Relaxed structures from a DFT study of the reaction Si-N + HF → Si-F + H-N of one molecule with one Si-N bond in amorphous SiOCN with 11% H (modelled as Si40O40N18C10H14)

They can include metastable forms, forms that only their symmetry keeps from distorting, and reference structures, such as a clean host or a free molecule. Many lattices were held, and may come from another functional. Learned potentials proposed many of the starting structures, and made any amorphous part.

A cell of the film after the reaction (10 C, 1 F, 15 H, 18 N, 40 O and 40 Si atoms), relaxed in r2SCAN+rVV10:
124
Lattice="11.2097 -0.1051 0.1623 -0.1026 11.5566 -0.0833 0.1609 -0.0828 11.475" pbc="T T T"
O 4.028 5.922 0.039
H 6.162 1.798 0.194
Si 4.43 4.345 0.181
Si 5.129 7.069 0.228
C 6.055 0.72 0.398
Si 0.539 9.936 0.424
Si 3.393 9.262 0.487
O 10.196 9.288 0.486
O 10.98 0.795 0.552
Si 8.233 7.212 0.624
N 1.768 8.723 0.567
C 6.682 6.185 0.787
Si 7.788 0.328 1.007
Si 4.256 0.568 0.987
H 0.201 3.608 0.959
O 4.444 8.203 1.149
O 8.695 1.645 1.334
O 3.746 10.615 1.346
H 1.583 8.168 1.404
Si 10.301 1.56 1.767
N 4.848 4.229 1.921
N 11.203 3.01 1.988
O 0.57 10.401 2.022
O 8.895 7.162 2.073
O 7.782 10.834 2.146
O 4.019 1.685 2.202
Si 6.145 5.336 2.324
N 7.609 4.607 2.865
Si 4.492 3.004 3.13
O 10.154 5.136 3.121
Si 8.767 5.894 3.077
N 10.404 0.661 3.2
Si 11.18 3.929 3.413
O 5.792 6.449 3.49
Si 10.902 10.675 3.487
O 6.908 8.864 3.578
Si 7.928 10.123 3.603
H 0.756 7.897 3.783
O 5.95 2.756 3.855
O 1.143 4.965 3.866
N 9.57 9.584 3.878
O 8.399 2.049 3.981
Si 7.446 3.353 4.037
Si 6.711 7.472 4.388
Si 9.854 1.563 4.512
O 10.789 2.892 4.612
H 2.391 3.008 4.558
C 8.454 6.816 4.581
O 0.598 10.968 4.708
C 3.435 3.287 4.753
C 0.304 7.658 4.755
O 7.417 11.074 4.839
Si 9.714 8.172 4.918
Si 0.637 5.865 5.188
H 3.834 2.425 5.32
N 7.908 4.029 5.54
H 0.823 8.3 5.485
Si 8.736 5.526 5.799
O 5.946 7.796 5.775
N 9.796 0.553 5.893
O 4.173 5.963 6.018
Si 3.241 4.628 6.177
N 10.407 5.233 6.166
O 1.801 5.431 6.231
Si -0.002 11.488 6.159
Si 8.181 0.163 6.271
O 9.212 8.597 6.428
O 7.443 1.565 6.69
Si 4.896 7.169 6.839
O 0.734 1.234 6.962
Si 7.831 3.124 6.996
O 8.009 6.103 7.102
O 0.258 10.218 7.155
O 8.068 10.683 7.418
O 3.418 3.863 7.647
O 4.159 8.41 7.579
H 3.3 11.287 7.573
Si 10.566 4.507 7.712
Si 8.603 9.184 7.804
O 0.662 3.704 7.872
H 1.634 7.577 7.863
N 9.246 3.426 7.956
N 6.626 3.859 7.98
O 5.557 6.332 8.041
Si 6.939 5.536 8.162
Si 0.672 2.143 8.325
O 7.183 8.664 8.457
N 3.227 10.854 8.486
C 1.677 8.27 8.71
Si 0.338 9.541 8.691
O 10.588 5.721 8.827
Si 3.302 9.167 8.767
F 9.983 11.324 8.853
N 2.165 1.728 9.025
O 4.857 2.103 9.041
Si 3.405 2.914 9.005
C 9.81 8.676 9.175
Si 6.241 2.881 9.327
O 7.633 1.975 9.537
Si 9.117 2.77 9.578
C 7.779 6.171 9.611
Si 9.568 6.73 9.577
H 1.548 7.682 9.63
N 10.613 1.918 9.722
Si 2.526 0.212 9.806
Si 7.026 7.816 9.819
H 8.245 11.391 10.105
C 0.823 10.763 10.155
O 5.504 7.679 10.259
O 3.747 9.382 10.358
Si 10.678 0.329 10.474
C 3.136 3.601 10.75
N 6.03 3.906 10.692
H 2.441 4.451 10.738
Si 9.236 9.396 10.802
H 6.161 0.183 10.868
N 8.83 3.873 10.884
Si 7.415 4.915 10.929
N 8.824 11.152 10.925
O 3.422 0.671 11.145
H 2.621 2.765 11.222
H 9.666 4.374 11.186
O 9.731 6.589 11.228
N 7.849 8.518 11.232

A cell of the film with the gas or its products, at a minimum along the reaction's path (10 C, 1 F, 15 H, 18 N, 40 O and 40 Si atoms), relaxed in r2SCAN+rVV10:
124
Lattice="11.8071 -0.0246 -0.1788 -0.0242 11.4162 0.0065 -0.1796 0.0069 11.4107" pbc="T T T"
O 10.563 7.401 -0.109
Si 5.202 6.223 0.004
O 5.882 7.735 -0.025
Si 10.042 10.149 -0.036
C 0.742 0.816 0.108
C 2.247 3.508 0.099
Si 7.703 4.791 0.412
C 3.314 6.591 0.38
Si 9.01 7.583 0.353
Si 10.771 3.943 0.534
H 3.834 10.614 0.58
N 1.539 9.364 0.688
C 4.277 9.625 0.671
O 4.033 1.318 0.817
N 6.101 5.127 1.109
Si 1.283 2.354 1.16
Si 2.957 8.436 1.163
C 9.184 4.343 1.446
Si 2.632 5.135 1.371
H 5.136 9.671 1.352
Si 0.699 10.684 1.431
N 10.857 10.04 1.474
O 11.758 3.097 1.566
H 9.038 3.401 1.993
N 9.196 7.719 2.043
H 9.304 5.14 2.195
Si 3.881 1.691 2.382
O 2.322 2.246 2.447
O 3.854 4.794 2.422
Si 5.392 4.29 2.471
H 0.326 5.414 2.474
O 5.156 2.661 2.608
H 8.363 7.838 2.616
Si 10.482 8.754 2.567
C 1.374 5.555 2.732
O 2.734 8.097 2.732
O 0.044 7.956 2.927
O 1.316 11.102 2.885
O 3.83 0.477 3.444
Si 1.454 7.301 3.359
H 1.616 4.816 3.508
H 8.389 1.88 3.681
N 6.35 4.492 3.85
O 9.931 9.285 3.995
Si 2.383 0.052 4.127
H 6.652 5.44 4.069
H 9.265 3.331 4.152
C 8.588 2.553 4.529
H 1.722 2.314 4.615
O 10.292 0.317 4.892
O 1.591 7.622 4.946
O 2.652 10.091 4.947
Si 7.016 3.42 5.043
C 1.705 1.407 5.234
Si 10.465 10.153 5.237
H 0.639 1.168 5.341
O 0.224 9.928 5.638
Si 9.52 1.494 5.724
O 5.986 2.353 5.735
Si 1.601 9.081 5.661
H 0.556 5.328 5.984
H 9.034 7.571 6.056
O 7.425 4.484 6.169
F 11.024 7.583 6.19
N 8.149 7.109 6.281
O 9.539 9.827 6.531
O 10.684 2.232 6.617
H -0.047 6.979 6.625
O 8.466 0.754 6.73
O 9.915 4.934 6.733
Si 2.309 1.953 6.922
Si 8.398 5.511 6.889
N 0.674 5.663 6.944
O 2.288 3.596 7.044
N 6.834 9.771 6.985
O 3.874 1.636 7.112
Si 5.439 1.986 7.222
O 5.611 7.333 7.167
Si 7.066 8.064 7.214
O 2.006 8.763 7.176
O 3.55 5.905 7.304
Si 8.33 10.642 7.255
Si 2.181 5.103 7.618
Si 11.152 5.076 7.766
O 4.053 10.298 7.787
O 6.047 0.651 7.905
Si 11.494 2.096 8.022
Si 5.635 10.511 8.074
N 1.213 1.329 8.158
O 5.84 3.206 8.206
Si 4.599 6.708 8.285
Si 2.854 9.37 8.398
O 8.003 5.376 8.454
N -0.067 3.709 8.828
O 10.703 6.223 8.829
N 7.575 7.93 8.878
O 8.473 10.53 8.873
O 10.651 1.144 9.026
N 2.014 5.345 9.319
C 3.68 8.003 9.309
Si 7.306 6.388 9.515
N 1.771 10.236 9.457
Si 5.849 3.919 9.649
C 5.515 5.734 9.616
Si 1.636 0.524 9.689
Si 7.617 9.416 9.722
N 5.948 9.928 9.688
O 3.08 1.255 9.885
Si 2.417 6.856 10.106
N 0.865 7.606 10.142
Si 0.973 4.264 10.186
O 11.04 9.828 10.245
Si 11.307 6.584 10.295
O 4.716 3.193 10.539
Si 0.758 9.268 10.493
Si 10.632 1.264 10.648
O 7.211 3.759 10.578
Si 4.854 8.914 10.565
O 10.16 2.788 10.9
Si 3.463 2.349 11.009
N 7.987 6.287 11.083
O 9.468 0.296 11.199
N -0.185 5.097 11.233
N 8.463 9.179 11.179

A cell of the film after the reaction (10 C, 1 F, 15 H, 18 N, 40 O and 40 Si atoms), relaxed in r2SCAN+rVV10:
124
Lattice="11.8071 -0.0246 -0.1788 -0.0242 11.4162 0.0065 -0.1796 0.0069 11.4107" pbc="T T T"
C 2.175 3.56 0.03
Si 5.208 6.214 -0.04
O 5.875 7.725 -0.028
Si 10.025 10.145 -0.035
C 0.734 0.811 0.079
O 10.701 7.266 0.157
C 3.276 6.604 0.345
Si 10.724 3.962 0.403
Si 7.69 4.781 0.365
Si 9.096 7.537 0.37
H 3.804 10.603 0.546
C 4.253 9.616 0.649
N 1.503 9.304 0.681
O 3.945 1.343 0.754
Si 1.239 2.387 1.095
N 6.087 5.124 1.073
Si 2.951 8.415 1.151
Si 2.594 5.133 1.318
H 5.106 9.681 1.337
C 9.158 4.302 1.378
Si 0.668 10.669 1.42
O 11.712 3.142 1.464
N 10.831 10.034 1.48
H 9.036 3.345 1.901
H 9.3 5.082 2.14
N 9.144 7.712 2.072
H 0.273 5.569 2.246
Si 3.82 1.704 2.325
O 2.266 2.272 2.396
Si 5.365 4.285 2.437
O 3.823 4.801 2.369
O 5.108 2.658 2.555
C 1.298 5.588 2.62
H 8.284 7.938 2.566
Si 10.439 8.742 2.569
O 2.717 8.093 2.724
O 1.284 11.091 2.869
O 0.025 8.012 3.025
Si 1.432 7.292 3.341
O 3.781 0.481 3.384
H 1.377 4.802 3.382
H 8.35 1.854 3.651
N 6.333 4.472 3.821
H 6.641 5.424 4.021
O 9.851 9.266 3.995
Si 2.347 0.075 4.101
H 9.287 3.278 4.092
C 8.59 2.527 4.489
H 1.833 2.377 4.604
O 10.319 0.277 4.869
O 2.572 10.113 4.948
Si 7.039 3.427 5.026
O 1.613 7.571 4.95
C 1.721 1.462 5.2
Si 10.426 10.119 5.225
H 0.637 1.318 5.28
Si 9.52 1.462 5.679
O 6.03 2.347 5.724
Si 1.596 9.039 5.659
O 0.13 9.705 5.687
H 8.911 7.629 5.807
H 0.904 6.123 6.033
O 7.468 4.496 6.147
N 8.155 7.128 6.265
O 9.985 4.97 6.537
O 9.533 9.783 6.534
O 10.69 2.191 6.556
N 0.9 5.311 6.647
O 8.485 0.718 6.699
Si 8.482 5.526 6.831
Si 2.388 1.855 6.912
O 3.939 1.406 6.954
N 6.832 9.777 6.972
O 5.592 7.341 7.082
Si 5.447 1.935 7.184
Si 7.042 8.069 7.188
O 2.012 8.751 7.184
O 2.611 3.426 7.306
O 3.61 5.878 7.251
Si 8.333 10.619 7.258
Si 11.345 4.947 7.438
Si 2.303 4.982 7.565
O 4.091 10.282 7.78
O 6.102 0.655 7.935
Si 11.533 2.011 7.937
N 1.22 1.182 8.055
Si 5.668 10.518 8.092
O 5.743 3.181 8.178
Si 4.632 6.699 8.233
O 8.136 5.414 8.415
Si 2.898 9.368 8.388
O 11.145 6.093 8.517
N 0.036 3.629 8.645
H 0.689 7.686 8.917
N 7.44 7.924 8.859
O 8.482 10.492 8.871
O 10.678 1.094 8.968
N 2.048 5.356 9.256
C 3.7 7.987 9.28
F 9.952 7.734 9.379
Si 7.345 6.367 9.478
N 1.823 10.236 9.462
Si 1.644 0.527 9.645
Si 5.814 3.909 9.613
C 5.544 5.726 9.567
Si 7.624 9.377 9.726
N 5.962 9.95 9.714
O 3.053 1.331 9.804
N 0.814 7.669 9.946
Si 0.895 4.316 10.06
Si 11.024 6.661 10.076
Si 2.451 6.819 10.054
O 11.066 9.89 10.267
O 7.19 3.755 10.522
Si 0.769 9.339 10.491
Si 10.622 1.241 10.588
O 4.686 3.238 10.551
Si 4.866 8.909 10.555
O 10.141 2.764 10.799
N 11.466 5.093 10.835
Si 3.402 2.41 10.96
N 8.029 6.274 11.048
O 9.455 0.288 11.171
N 8.492 9.129 11.175
